Relaxed structures from a DFT study of an O vacancy near the interface of Si4O5N2 on Si(001)

They can include metastable forms and reference structures, such as a clean host or a free molecule. Learned potentials proposed many of the starting structures, and made any amorphous part.

A periodic cell (H6N22O53Si154, charge +1, net moment 1 μB), relaxed in HSE06:
235
Lattice="11.5491 0 0 0 11.5491 0 -0.5436 -0.5228 28.8671" pbc="T T T"
O 10.941 7.355 0.129
O 3.226 11.345 0.32
O 0.285 11.42 0.31
Si 9.359 3.844 0.625
O 5.168 6.012 0.608
Si 10.216 11.531 0.635
Si 2.25 3.572 0.659
Si 4.578 7.515 0.681
Si 4.853 11.239 0.651
Si 5.26 3.241 0.829
Si 9.507 7.493 0.987
Si 2.274 7.583 1.015
Si 1.76 11.376 1.112
O 5.55 8.068 1.86
Si 9.56 1.853 1.961
Si 5.512 5.222 2.042
Si 1.816 5.523 2.032
Si 9.519 9.611 1.984
Si 5.476 1.429 2.161
Si 1.824 1.845 2.233
Si 9.39 5.565 2.226
Si 5.494 9.658 2.301
Si 1.774 9.432 2.353
Si 7.558 1.732 3.326
Si 7.408 5.621 3.431
Si 11.417 5.565 3.432
Si 7.584 9.665 3.403
Si 11.381 1.892 3.484
Si 3.669 5.545 3.508
Si 11.317 9.472 3.524
Si 3.678 1.731 3.64
Si 3.64 9.571 3.731
Si 7.487 7.624 4.718
Si 7.574 -0.068 4.849
Si 7.485 3.671 4.763
Si 11.347 7.508 4.814
Si 11.367 11.455 4.807
Si 3.692 3.688 4.932
Si 11.383 3.739 4.902
Si 3.691 7.513 4.864
Si 3.631 11.448 5.054
Si 9.4 7.539 6.142
Si 9.476 -0.102 6.209
Si 5.633 3.686 6.235
Si 9.407 3.711 6.184
Si 1.731 7.536 6.185
Si 5.625 7.567 6.189
Si 5.643 11.429 6.234
Si 1.668 -0.109 6.272
Si 1.749 3.701 6.265
Si 1.709 9.475 7.54
Si 9.443 9.481 7.519
Si 1.719 1.789 7.626
Si 5.618 1.773 7.602
Si 9.449 1.799 7.583
Si 1.742 5.645 7.595
Si 5.633 5.642 7.563
Si 9.408 5.641 7.553
Si 5.608 9.486 7.561
Si 3.674 1.76 8.93
Si 7.529 1.763 8.95
Si 3.691 5.647 8.931
Si 11.346 5.64 8.934
Si 3.643 9.5 8.88
Si 7.533 9.495 8.913
Si 11.356 9.488 8.907
Si 11.359 1.785 8.969
Si 7.522 5.64 8.956
Si -0.178 -0.159 10.315
Si 3.654 -0.163 10.288
Si 7.519 -0.157 10.323
Si -0.181 3.703 10.299
Si 3.679 3.686 10.265
Si 7.514 3.688 10.277
Si -0.179 7.593 10.278
Si 3.655 7.607 10.266
Si 7.525 7.591 10.285
Si 9.429 3.65 11.617
Si 1.766 3.665 11.637
Si 5.592 3.689 11.63
Si 9.457 7.614 11.63
Si 5.579 7.67 11.613
Si 1.758 -0.167 11.69
Si 5.56 -0.158 11.664
Si 9.451 -0.153 11.683
Si 1.741 7.567 11.659
Si 9.475 5.621 12.839
Si 5.532 5.7 12.841
Si 5.558 1.76 13.014
Si 1.751 5.594 12.961
Si 1.742 1.761 13.057
Si 9.438 1.764 13.053
Si 1.798 9.467 13.084
Si 5.611 9.528 13.114
Si 9.442 9.498 13.076
Si 7.508 5.779 14.034
Si -0.219 5.444 14.243
Si 3.692 5.677 14.302
Si -0.188 1.715 14.435
Si 7.474 1.724 14.377
Si 3.669 1.811 14.434
Si -0.159 9.424 14.399
Si 3.708 9.457 14.528
Si 7.55 9.627 14.515
Si 7.321 3.862 15.275
Si -0.13 7.365 15.526
Si 7.52 7.545 15.584
Si 3.606 3.81 15.73
Si -0.19 -0.228 15.803
Si 3.728 -0.102 15.815
Si -0.274 3.621 15.823
Si 3.734 7.468 15.869
Si 7.613 -0.014 16.053
Si 9.056 3.861 16.738
Si 5.614 4.442 16.786
Si 9.476 7.075 16.761
Si 5.779 6.79 16.949
Si 1.684 6.877 16.921
Si 1.74 0.177 17.02
H 1.724 1.676 17.029
Si 1.697 4.369 17.042
Si 5.571 -0.05 17.311
N 9.276 5.426 17.409
Si 9.673 -0.032 17.467
O 8.286 2.758 17.762
O 1.385 7.836 18.229
O 5.35 10.107 18.214
O 6.02 3.937 18.33
N 5.648 1.331 18.43
N 9.757 7.632 18.399
O 9.473 10.235 18.444
O 10.225 1.129 18.524
O 1.973 3.688 18.519
O 6.285 6.958 18.51
Si 6.891 2.594 18.594
Si 9.701 6.009 18.936
Si 1.837 -0.065 19.357
O 11.136 5.444 19.431
Si 9.381 8.938 19.401
N 3.553 -0.113 19.619
O 3.411 8.661 19.583
Si 4.42 9.933 19.557
Si 1.805 8.361 19.69
Si 4.536 1.306 19.782
N 1.035 1.476 19.942
Si 7.145 7.061 19.879
Si 10.857 1.321 20.023
Si 1.919 3.02 19.995
N 7.796 8.668 20.001
O 7.398 2.322 20.1
N 8.499 5.93 20.13
N 1.184 9.98 20.067
N 3.474 2.508 20.547
O 1.352 7.083 20.673
O 10.362 9.02 20.745
O 7.545 -0.296 20.8
Si 0.458 5.673 20.782
O 5.41 9.702 20.816
O 10.58 -0.017 20.87
O 10.15 2.482 20.924
O 1.339 4.277 20.937
H 6.169 6.835 20.949
Si 7.014 9.747 21.052
Si 7.037 1.19 21.22
Si -0.126 10.195 21.162
N 5.36 1.168 21.342
Si 9.031 5.629 21.725
Si 3.866 1.621 22.046
N 10.773 5.769 22.008
H 2.92 0.503 22.1
O 8.611 4.152 22.238
Si 9.235 2.665 22.269
O 7.978 1.65 22.453
O 8.157 6.698 22.585
O 7.339 9.283 22.588
O 0.46 10.424 22.673
Si 7.288 7.839 23.309
O 5.71 7.428 23.401
O 3.896 2.11 23.613
O 10.125 2.442 23.603
Si 11.046 6.017 23.683
H 1.333 4.532 23.768
O 11.074 7.607 23.979
Si 0.876 10.927 24.173
H 7.082 4.495 24.276
N 0.903 5.265 24.313
O 3.285 8.098 24.325
O 2.313 0.126 24.373
O 9.698 5.544 24.47
O -0.234 0.418 24.736
Si 4.758 7.523 24.698
Si 3.456 1.153 24.876
N 7.921 7.819 24.917
Si 10.376 1.695 25.003
N 7.153 4.999 25.149
N 0.896 9.499 25.095
Si 10.939 8.673 25.194
Si 8.439 6.121 25.306
O 4.763 0.32 25.406
O 4.656 6.046 25.403
Si 2.205 8.496 25.489
O 8.999 1.16 25.708
N 5.42 8.646 25.84
O 10.993 2.761 26.031
Si 1.375 5.519 25.95
Si 7.115 8.871 26.042
O 3.006 2.064 26.121
O 1.768 7.071 26.109
N 7.189 10.613 26.054
Si 5.797 5.159 26.171
O 2.57 4.566 26.486
Si 5.723 -0.177 26.586
O 10.862 7.931 26.638
O 2.961 9.315 26.648
Si 8.194 0.25 26.725
N 5.181 3.646 26.79
N 8.896 6.165 26.937
N 0.022 5.263 26.996
Si 3.45 3.334 27.051
O 6.68 1.17 27.168
Si 4.443 9.049 27.19
Si -0.352 3.628 27.377
O 6.346 6.022 27.441
Si 10.488 6.539 27.398
O 7.499 8.411 27.548
Si 6.155 2.73 27.909
Si 7.67 6.82 27.943
N 5.004 10.541 27.89
O 8.987 -0.206 28.024
O 0.828 2.876 28.166
O 4.406 7.852 28.238
O 7.562 3.298 28.41
O 9.996 3.587 28.426
H 1.256 7.262 28.502
N 3.264 2.982 28.748

A periodic cell (H6N22O53Si154), relaxed in HSE06:
235
Lattice="11.5491 0 0 0 11.5491 0 -0.5436 -0.5228 28.8671" pbc="T T T"
O 10.892 7.253 0.152
O 0.438 11.319 0.331
O 3.344 11.3 0.348
Si 10.344 11.347 0.496
Si 2.193 3.56 0.643
Si 9.285 3.809 0.569
O 5.136 6.03 0.595
Si 4.988 11.248 0.627
Si 4.562 7.54 0.668
Si 5.179 3.278 0.794
Si 9.461 7.408 1.002
Si 2.268 7.575 1.052
Si 1.887 11.334 1.142
Si 9.575 1.746 1.789
O 5.559 8.066 1.843
Si 5.464 5.225 2.024
Si 1.798 5.508 2.042
Si 9.575 9.538 1.974
Si 5.495 1.465 2.126
Si 1.857 1.823 2.227
Si 9.378 5.48 2.234
Si 5.559 9.654 2.292
Si 1.839 9.414 2.41
Si 7.598 1.705 3.252
Si 11.363 1.838 3.398
Si 11.404 5.537 3.435
Si 7.386 5.585 3.415
Si 7.636 9.633 3.397
Si 3.657 5.547 3.512
Si 11.354 9.435 3.531
Si 3.712 1.718 3.629
Si 3.717 9.556 3.752
Si 7.504 3.631 4.731
Si 7.506 7.591 4.706
Si 7.59 -0.077 4.815
Si 11.365 7.476 4.82
Si 11.369 11.437 4.783
Si 3.711 3.674 4.92
Si 11.383 3.679 4.857
Si 3.712 7.5 4.88
Si 3.653 11.443 5.054
Si 9.413 7.519 6.139
Si 9.483 -0.113 6.192
Si 1.752 3.669 6.234
Si 5.655 3.658 6.219
Si 9.42 3.687 6.161
Si 1.746 7.52 6.189
Si 5.652 7.543 6.19
Si 5.669 11.419 6.223
Si 1.674 11.426 6.251
Si 9.426 5.617 7.541
Si 1.715 9.466 7.532
Si 9.449 9.47 7.507
Si 1.73 1.77 7.613
Si 5.634 1.757 7.598
Si 9.459 1.784 7.572
Si 1.752 5.615 7.578
Si 5.658 5.615 7.555
Si 5.625 9.474 7.552
Si 3.685 1.746 8.922
Si 7.544 1.753 8.947
Si 3.705 5.625 8.915
Si 11.361 5.626 8.925
Si 3.654 9.491 8.869
Si 7.545 9.485 8.91
Si 11.363 9.481 8.9
Si 11.37 1.774 8.958
Si 7.542 5.624 8.951
Si -0.17 -0.165 10.31
Si 3.664 -0.173 10.285
Si 7.53 -0.165 10.322
Si -0.169 3.692 10.293
Si 3.69 3.672 10.26
Si 7.528 3.677 10.277
Si -0.169 7.584 10.269
Si 3.664 7.592 10.251
Si 7.537 7.579 10.28
Si 9.444 3.645 11.616
Si 1.776 3.66 11.634
Si 5.603 3.682 11.627
Si 9.469 7.609 11.627
Si 5.587 7.661 11.607
Si 1.767 -0.171 11.688
Si 5.57 -0.162 11.663
Si 9.462 -0.155 11.683
Si 1.751 7.561 11.652
Si 9.487 5.616 12.838
Si 5.54 5.694 12.841
Si 5.567 1.759 13.016
Si 1.759 5.59 12.96
Si 1.748 1.759 13.058
Si 9.447 1.764 13.054
Si 1.804 9.463 13.08
Si 5.619 9.523 13.111
Si 9.452 9.497 13.077
Si 7.519 5.779 14.031
Si -0.21 5.446 14.248
Si 3.699 5.674 14.304
Si -0.182 1.718 14.44
Si 7.484 1.729 14.38
Si 3.676 1.818 14.434
Si -0.151 9.426 14.404
Si 3.714 9.461 14.525
Si 7.558 9.629 14.517
Si 7.334 3.867 15.28
Si -0.125 7.367 15.533
Si 7.535 7.546 15.581
Si 3.613 3.814 15.745
Si -0.188 -0.224 15.811
Si 3.73 -0.095 15.812
Si -0.263 3.625 15.833
Si 3.742 7.471 15.864
Si 7.617 -0.005 16.059
Si 9.066 3.867 16.75
Si 5.627 4.453 16.791
Si 9.484 7.079 16.779
Si 5.788 6.803 16.945
Si 1.694 6.88 16.92
Si 1.744 0.204 17.018
H 1.73 1.704 17.007
Si 1.704 4.379 17.065
Si 5.569 -0.023 17.311
N 9.286 5.43 17.427
Si 9.677 -0.031 17.484
O 8.295 2.759 17.766
O 1.394 7.841 18.225
O 5.355 10.135 18.213
O 6.042 3.96 18.336
N 5.634 1.363 18.422
N 9.749 7.641 18.415
O 6.295 6.991 18.499
O 9.463 10.235 18.453
O 10.233 1.107 18.558
Si 6.895 2.604 18.597
O 1.97 3.733 18.558
Si 9.681 6.02 18.962
Si 1.838 -0.03 19.354
Si 9.381 8.948 19.424
O 11.108 5.466 19.489
N 3.551 -0.081 19.609
O 3.419 8.687 19.566
Si 4.422 9.965 19.554
Si 1.814 8.388 19.678
Si 4.527 1.344 19.787
Si 7.13 7.084 19.888
N 1.038 1.507 19.95
Si 1.907 3.064 20.038
N 7.796 8.684 20.028
N 1.19 10.004 20.035
Si 10.866 1.319 20.057
O 7.398 2.314 20.096
N 8.469 5.946 20.142
N 3.467 2.54 20.578
O 1.355 7.127 20.678
O 10.381 9.039 20.75
Si 0.427 5.742 20.835
O 5.405 9.73 20.813
O 7.555 -0.292 20.851
O 10.635 -0.005 20.945
O 10.135 2.484 20.919
H 6.119 6.868 20.926
O 1.304 4.326 20.981
Si 7.005 9.754 21.086
Si 7.032 1.2 21.236
Si -0.08 10.187 21.182
N 5.353 1.174 21.329
Si 9.005 5.679 21.75
N 10.734 5.967 22.048
H 2.879 0.528 22.078
Si 3.867 1.609 22.07
O 8.663 4.177 22.232
Si 9.241 2.677 22.28
O 7.955 1.696 22.461
O 8.035 6.687 22.571
O 7.281 9.262 22.617
O 0.586 10.323 22.669
Si 7.17 7.813 23.331
O 5.577 7.45 23.388
O 3.969 2.007 23.647
O 10.13 2.415 23.59
H 1.279 4.958 23.677
Si 10.916 6.299 23.74
O 10.671 7.876 24.116
Si 1.058 10.871 24.152
H 7.041 4.393 24.309
N 0.825 5.593 24.318
O 2.59 -0.15 24.372
O 3.147 8.088 24.398
O 0.185 0.619 24.53
O 9.629 5.592 24.452
Si 4.641 7.521 24.711
Si 3.632 0.991 24.914
Si 10.527 1.604 24.922
N 7.791 7.742 24.931
N 7.083 4.951 25.149
N 0.791 9.531 25.19
Si 8.351 6.087 25.314
O 4.985 0.247 25.412
O 4.573 6.025 25.377
Si 10.733 8.898 25.421
O 9.364 0.654 25.52
Si 2.111 8.514 25.607
N 5.33 8.623 25.836
O 10.938 2.715 26.009
Si 1.319 5.567 25.972
N 7.355 10.476 26.02
O 3.059 1.914 26.117
Si 7.011 8.788 26.062
Si 5.71 5.133 26.152
Si 9.064 10.753 26.198
O 1.769 7.088 26.304
O 2.437 4.445 26.351
Si 6.011 -0.11 26.641
O 10.805 7.939 26.737
O 2.915 9.4 26.684
N 5.084 3.654 26.769
N 8.834 6.138 26.939
Si 3.385 3.273 26.981
N -0.04 5.242 26.982
Si 4.416 9.121 27.187
O 6.531 1.286 27.28
Si -0.429 3.6 27.341
O 6.267 5.999 27.416
Si 10.422 6.506 27.412
O 7.397 8.334 27.576
O 9.315 10.848 27.813
Si 6.071 2.729 27.902
N 5.125 10.54 27.872
Si 7.596 6.753 27.957
O 0.7 2.849 28.205
O 4.339 7.917 28.246
O 9.861 3.587 28.319
O 7.406 3.42 28.5
H 1.182 7.292 28.575
N 3.175 2.989 28.701

A periodic cell (H12N44O107Si308, charge +2), relaxed in HSE06:
471
Lattice="11.5491 11.5491 0 -11.5491 11.5491 0 -0.5436 -0.5228 28.8671" pbc="T T T"
O -0.61 7.293 0.164
O -0.643 18.864 0.17
O -8.286 11.33 0.299
O -11.235 11.403 0.309
O 0.367 11.365 0.319
O 3.27 11.327 0.353
Si -1.274 11.432 0.521
Si -2.183 3.842 0.617
O 5.168 6.03 0.627
Si -6.644 11.24 0.621
Si 10.245 11.52 0.64
Si -2.255 15.385 0.588
O 5.181 17.546 0.62
Si 2.229 3.58 0.671
Si -6.95 7.501 0.694
Si 4.578 7.531 0.7
Si 4.892 11.238 0.687
Si 2.22 15.126 0.65
Si -6.324 14.849 0.834
Si 5.219 14.782 0.83
Si -2.051 7.463 1.004
Si 2.277 7.588 1.045
Si -2.093 19.025 1.022
Si 2.291 19.125 1.015
Si -9.748 11.374 1.1
Si 1.809 11.355 1.146
Si -1.999 13.344 1.839
O -5.995 8.06 1.878
O 5.567 8.075 1.872
Si -2.005 9.59 1.974
Si 9.527 9.605 1.994
Si 9.578 13.397 1.954
Si 1.804 17.07 2.033
Si 1.806 5.527 2.051
Si -6.071 13.001 2.123
Si 5.505 16.75 2.055
Si -6.066 16.788 2.072
Si -2.155 5.541 2.24
Si 5.48 12.987 2.179
Si -9.708 13.387 2.235
Si 1.826 13.392 2.229
Si -2.189 17.079 2.232
Si -6.039 9.661 2.298
Si 5.518 9.657 2.331
Si 1.794 20.982 2.347
Si 1.797 9.425 2.397
Si -3.98 13.267 3.272
Si 7.572 13.286 3.326
Si -4.141 5.601 3.437
Si -0.134 5.563 3.449
Si -3.947 9.656 3.392
Si 7.601 9.661 3.425
Si -0.2 13.421 3.424
Si -0.152 17.11 3.425
Si -4.158 17.162 3.448
Si -0.153 1.882 3.482
Si 3.654 5.558 3.53
Si -0.225 9.459 3.532
Si 3.661 17.089 3.51
Si -0.214 21.012 3.52
Si -7.85 13.27 3.631
Si 3.675 13.284 3.647
Si -7.891 9.567 3.729
Si 3.664 9.565 3.762
Si -4.055 7.616 4.711
Si 7.493 7.615 4.731
Si -4.057 15.195 4.747
Si -0.198 7.503 4.828
Si 11.374 11.447 4.806
Si -3.971 11.483 4.825
Si -0.188 11.456 4.791
Si 7.493 15.211 4.775
Si -0.198 19.049 4.812
Si -0.158 3.727 4.905
Si 3.693 7.512 4.893
Si 7.579 11.486 4.855
Si -7.851 15.229 4.927
Si 3.691 15.236 4.939
Si -0.178 15.261 4.869
Si 3.694 19.059 4.863
Si -7.913 11.444 5.051
Si 3.633 11.453 5.063
Si -2.148 7.533 6.145
Si -2.141 19.084 6.146
Si -2.132 3.703 6.189
Si 1.731 7.536 6.2
Si -5.917 7.56 6.183
Si 5.633 7.561 6.202
Si -5.897 11.423 6.221
Si -2.075 11.446 6.195
Si 5.647 11.432 6.239
Si 9.483 11.444 6.209
Si -5.908 15.22 6.225
Si -2.141 15.249 6.171
Si 1.735 15.237 6.249
Si 5.634 15.23 6.238
Si 1.734 19.079 6.182
Si 1.759 3.692 6.265
Si -9.874 11.434 6.269
Si 1.661 11.44 6.264
Si -2.106 9.482 7.512
Si 1.707 9.479 7.542
Si 9.447 9.478 7.519
Si -2.133 17.179 7.546
Si 1.714 21.018 7.536
Si 1.724 1.781 7.625
Si -5.91 5.638 7.562
Si -2.134 5.636 7.554
Si 1.749 5.636 7.597
Si -5.934 9.482 7.553
Si 5.612 9.486 7.564
Si -5.928 13.312 7.596
Si -2.099 13.342 7.576
Si 1.717 13.333 7.621
Si 5.62 13.321 7.608
Si 9.456 13.342 7.587
Si -5.906 17.176 7.56
Si 1.74 17.182 7.584
Si -0.196 5.636 8.934
Si 3.7 5.638 8.928
Si -7.899 9.494 8.872
Si -4.012 9.491 8.908
Si -0.194 9.488 8.905
Si 3.644 9.5 8.877
Si 7.538 9.492 8.913
Si -7.869 13.301 8.927
Si -4.017 13.306 8.944
Si 3.673 13.306 8.927
Si -0.199 17.183 8.929
Si 3.691 17.188 8.922
Si -0.187 21.034 8.905
Si -0.184 1.78 8.969
Si -4.022 5.636 8.954
Si -0.191 13.33 8.964
Si 7.534 13.309 8.95
Si -4.018 17.18 8.951
Si -0.173 -0.163 10.314
Si -4.029 3.685 10.276
Si -0.174 3.699 10.297
Si -7.891 7.6 10.257
Si -4.019 7.587 10.281
Si -0.175 7.592 10.274
Si 3.659 7.602 10.259
Si 7.529 7.584 10.279
Si -7.89 11.379 10.284
Si -4.027 11.388 10.32
Si -0.178 11.389 10.313
Si 3.656 11.385 10.287
Si 7.524 11.39 10.323
Si -7.864 15.226 10.262
Si -4.03 15.23 10.273
Si -0.177 15.247 10.296
Si 3.682 15.231 10.262
Si -0.175 19.137 10.273
Si -2.112 3.647 11.614
Si 1.772 3.659 11.633
Si -2.088 7.611 11.626
Si -5.967 7.665 11.606
Si 5.582 7.665 11.607
Si -5.951 15.231 11.626
Si -2.115 15.194 11.613
Si 1.769 15.211 11.634
Si 5.597 15.236 11.625
Si -2.089 19.159 11.623
Si 1.745 7.563 11.652
Si -9.785 11.377 11.685
Si -5.985 11.386 11.661
Si -2.096 11.393 11.681
Si 1.76 11.38 11.685
Si 5.564 11.391 11.659
Si 9.457 11.394 11.681
Si 1.744 19.111 11.652
Si -2.065 5.617 12.835
Si -6.01 5.698 12.837
Si 5.537 5.694 12.835
Si -2.07 17.166 12.832
Si -2.102 1.763 13.049
Si 1.757 5.59 12.954
Si -5.987 13.305 13.013
Si 5.565 13.31 13.011
Si 1.756 17.14 12.957
Si -9.747 9.461 13.078
Si -5.934 9.524 13.11
Si -2.102 9.495 13.073
Si 1.801 9.465 13.076
Si 5.614 9.527 13.107
Si 9.447 9.494 13.071
Si -9.8 13.304 13.053
Si -2.109 13.31 13.05
Si 1.745 13.306 13.054
Si -4.033 5.777 14.026
Si -4.036 17.322 14.026
Si -0.209 5.44 14.239
Si -0.215 16.991 14.236
Si 3.695 5.67 14.294
Si 3.697 17.226 14.296
Si -0.179 1.71 14.43
Si -0.152 9.42 14.393
Si -4.071 13.269 14.374
Si -0.186 13.259 14.431
Si 7.483 13.278 14.37
Si -7.876 13.358 14.432
Si 3.674 13.361 14.425
Si -0.154 20.968 14.392
Si -7.838 9.455 14.523
Si 3.712 9.458 14.519
Si -3.994 9.622 14.511
Si 7.554 9.626 14.506
Si -4.22 3.864 15.271
Si -4.23 15.407 15.269
Si -0.118 7.363 15.519
Si -0.125 18.912 15.52
Si -4.017 7.541 15.578
Si 7.521 7.543 15.57
Si 3.603 3.808 15.731
Si 3.607 15.359 15.725
Si -0.263 3.615 15.821
Si -11.733 11.315 15.797
Si -0.188 11.315 15.799
Si -7.819 11.444 15.812
Si 3.736 11.449 15.806
Si -0.276 15.167 15.816
Si -7.808 7.468 15.865
Si 3.737 7.466 15.855
Si 7.621 11.538 16.043
Si -3.935 11.531 16.053
Si -2.48 3.86 16.73
Si -2.497 15.405 16.732
Si -2.074 18.625 16.748
Si -2.058 7.076 16.758
Si -5.935 15.989 16.781
Si 5.617 15.992 16.776
Si -5.761 6.79 16.94
Si 5.775 6.79 16.931
Si 1.694 6.872 16.914
Si 1.69 18.423 16.913
Si -9.806 11.723 17.02
Si 1.746 11.736 17.005
H -9.825 13.223 17.032
H 1.725 13.236 17.008
Si 1.695 15.92 17.03
Si 1.702 4.366 17.053
Si -5.98 11.495 17.312
Si 5.581 11.509 17.3
N -2.244 5.424 17.402
N -2.283 16.976 17.396
Si -1.875 11.508 17.465
Si 9.678 11.515 17.456
O -3.251 2.758 17.755
O -3.263 14.304 17.762
O 1.398 7.836 18.22
O -6.203 10.101 18.214
O 5.368 10.121 18.21
O 1.385 19.371 18.232
O -5.526 15.485 18.326
O 6.032 15.496 18.322
N -1.773 7.63 18.397
O -2.075 10.229 18.444
O 9.478 10.238 18.44
N -5.909 12.878 18.43
N 5.657 12.893 18.418
N -1.803 19.182 18.39
O -1.311 1.121 18.518
O 1.984 3.695 18.538
O -5.245 6.955 18.498
O 6.267 6.977 18.495
O -1.321 12.663 18.529
O 1.97 15.254 18.515
Si -4.662 14.138 18.592
Si 6.901 14.153 18.584
Si -1.827 6.006 18.931
Si -1.871 17.56 18.923
Si 1.845 11.495 19.339
Si -2.154 8.932 19.403
Si -9.708 11.483 19.358
O -0.437 16.992 19.424
Si -2.175 20.489 19.391
O -0.398 5.449 19.454
Si 4.432 9.95 19.547
O -8.143 8.653 19.593
O 3.429 8.674 19.564
Si -7.127 9.924 19.559
N -7.996 11.428 19.624
N 3.561 11.451 19.604
Si 1.825 8.373 19.674
Si 1.8 19.904 19.689
Si -7.014 12.85 19.79
Si 4.543 12.872 19.767
N 1.044 1.477 19.945
Si -4.388 7.046 19.87
N 1.039 13.032 19.931
Si -4.427 18.631 19.863
Si -0.681 1.317 20.015
Si 1.926 3.028 20.016
N -3.737 8.653 20.006
N 7.789 8.681 19.992
N 1.198 9.989 20.044
Si -0.688 12.866 20.024
Si 1.917 14.575 19.983
N -3.034 5.915 20.118
N -10.366 9.975 20.071
O -4.156 13.857 20.097
O 7.406 13.883 20.092
N -3.082 17.49 20.112
N 3.477 14.073 20.533
N -8.072 14.048 20.574
O 1.385 7.101 20.669
O -1.166 9.026 20.742
O 1.325 18.63 20.68
O -1.195 20.566 20.742
Si 0.477 5.705 20.799
O -6.132 9.683 20.812
O 5.413 9.723 20.814
O -3.998 11.235 20.795
O 7.553 11.267 20.804
Si 0.436 17.215 20.769
O -1.387 2.479 20.911
H -5.37 6.813 20.933
H 6.148 6.861 20.937
O -0.938 11.538 20.898
O 10.591 11.534 20.877
O -1.407 14.034 20.907
O 1.323 15.826 20.933
O 1.343 4.293 20.958
Si 7.017 9.762 21.049
Si -4.528 9.73 21.052
Si -0.095 10.193 21.16
Si -4.51 12.719 21.217
Si 7.042 12.755 21.214
Si -0.13 21.736 21.157
N -6.186 12.692 21.342
N 5.364 12.733 21.329
Si -2.482 5.642 21.712
Si -2.574 17.172 21.703
N -0.757 5.883 22.022
Si 3.869 13.184 22.031
N -0.821 17.289 21.99
H -8.632 12.03 22.104
H 2.912 12.077 22.083
Si -7.672 13.139 22.068
O -2.868 4.16 22.236
O -2.98 15.692 22.207
Si -2.288 2.66 22.263
Si -2.327 14.214 22.25
O -3.564 13.18 22.444
O 7.98 13.222 22.448
O -3.375 6.694 22.558
O -4.211 9.266 22.591
O 7.347 9.291 22.583
O -3.422 18.244 22.586
O -11.102 10.391 22.685
O 0.531 10.386 22.663
Si -4.243 7.816 23.296
Si 7.269 7.852 23.312
O -5.818 7.372 23.356
O 5.684 7.474 23.405
O -1.394 2.391 23.587
O -7.612 13.581 23.643
O 3.908 13.668 23.599
O -1.426 14.036 23.58
H 1.34 4.801 23.7
Si -0.55 6.185 23.707
Si -0.572 17.447 23.66
H 1.268 15.95 23.765
O -0.484 19.047 24.025
O -0.724 7.764 24.086
Si 0.967 10.924 24.147
Si -10.678 10.926 24.165
H -4.422 4.419 24.294
N 0.892 5.478 24.301
O -8.192 8.026 24.288
O 3.261 8.158 24.345
H -4.52 16.032 24.314
N 0.853 16.707 24.289
O -9.226 11.626 24.405
O 2.452 11.581 24.366
O -1.848 5.544 24.46
O -1.913 17.049 24.478
O -0.004 12.124 24.613
Si -6.708 7.448 24.684
Si 4.732 7.572 24.705
O -0.254 0.362 24.769
N -3.667 7.75 24.912
Si -8.022 12.621 24.92
Si 3.481 12.721 24.874
Si -1.116 13.236 24.944
N -3.641 19.385 24.918
Si -1.157 1.684 25.006
N 0.882 9.525 25.128
N 0.973 21.019 25.076
N -4.364 4.93 25.163
N -4.466 16.592 25.152
Si -3.106 6.092 25.311
Si -3.163 17.68 25.311
O -6.869 5.979 25.375
O 4.601 6.102 25.406
Si -9.169 8.593 25.412
Si -0.634 8.775 25.358
O -6.752 11.735 25.419
Si 0.021 19.685 25.377
Si 2.199 8.531 25.535
O -1.768 9.921 25.476
O 4.798 11.968 25.476
O -2.379 12.482 25.611
O 9.014 12.727 25.728
N -6.121 8.574 25.829
O 1.461 18.736 25.841
N 5.413 8.683 25.853
Si 1.304 17.007 25.909
O -0.507 2.758 26.002
Si 1.37 5.569 25.953
Si -4.441 8.829 26.026
Si 7.111 8.889 26.05
N -4.297 10.555 26.021
O -0.604 14.341 26.006
N 7.205 10.633 26.065
O -8.491 13.551 26.149
O 2.944 13.69 26.053
Si -5.725 5.105 26.168
O 1.812 7.104 26.192
Si -5.819 16.753 26.184
Si -2.67 11.031 26.265
O 2.506 4.511 26.401
O 2.572 16.215 26.499
Si -5.675 11.446 26.63
Si 5.749 11.394 26.624
O -0.641 7.929 26.73
O -8.529 9.225 26.698
O 2.966 9.373 26.671
Si 8.213 11.813 26.747
O -0.804 19.512 26.711
N 5.165 15.169 26.791
N -6.434 15.274 26.803
N -2.639 6.16 26.939
N -2.704 17.709 26.947
N 0.026 5.262 26.996
Si -8.124 14.882 27.033
Si 3.43 14.906 27.037
N -0.021 16.835 26.973
Si -7.003 9.022 27.217
Si 4.443 9.08 27.212
O 6.714 12.728 27.215
O -5.158 12.848 27.244
Si -0.354 3.625 27.361
O -5.192 5.973 27.434
Si -1.054 6.523 27.429
Si -0.409 15.174 27.365
O -5.257 17.643 27.433
O -4.076 8.366 27.542
Si -1.139 18.059 27.452
O 7.506 8.434 27.556
Si -3.878 6.787 27.947
N -6.453 10.499 27.887
N 5.033 10.557 27.92
O -2.36 11.039 27.857
Si -5.465 14.31 27.91
Si 6.135 14.274 27.939
O 9.025 11.331 28.022
Si -3.923 18.389 27.959
O 0.795 14.461 28.148
O 0.774 2.859 28.204
O -7.101 7.807 28.24
O -1.613 3.575 28.345
O 4.388 7.888 28.263
O -4.061 14.932 28.412
O -1.601 15.187 28.411
O -4.037 3.328 28.471
H 1.245 7.287 28.541
H 1.266 18.787 28.494
N 3.231 14.539 28.726
N -8.328 14.571 28.744
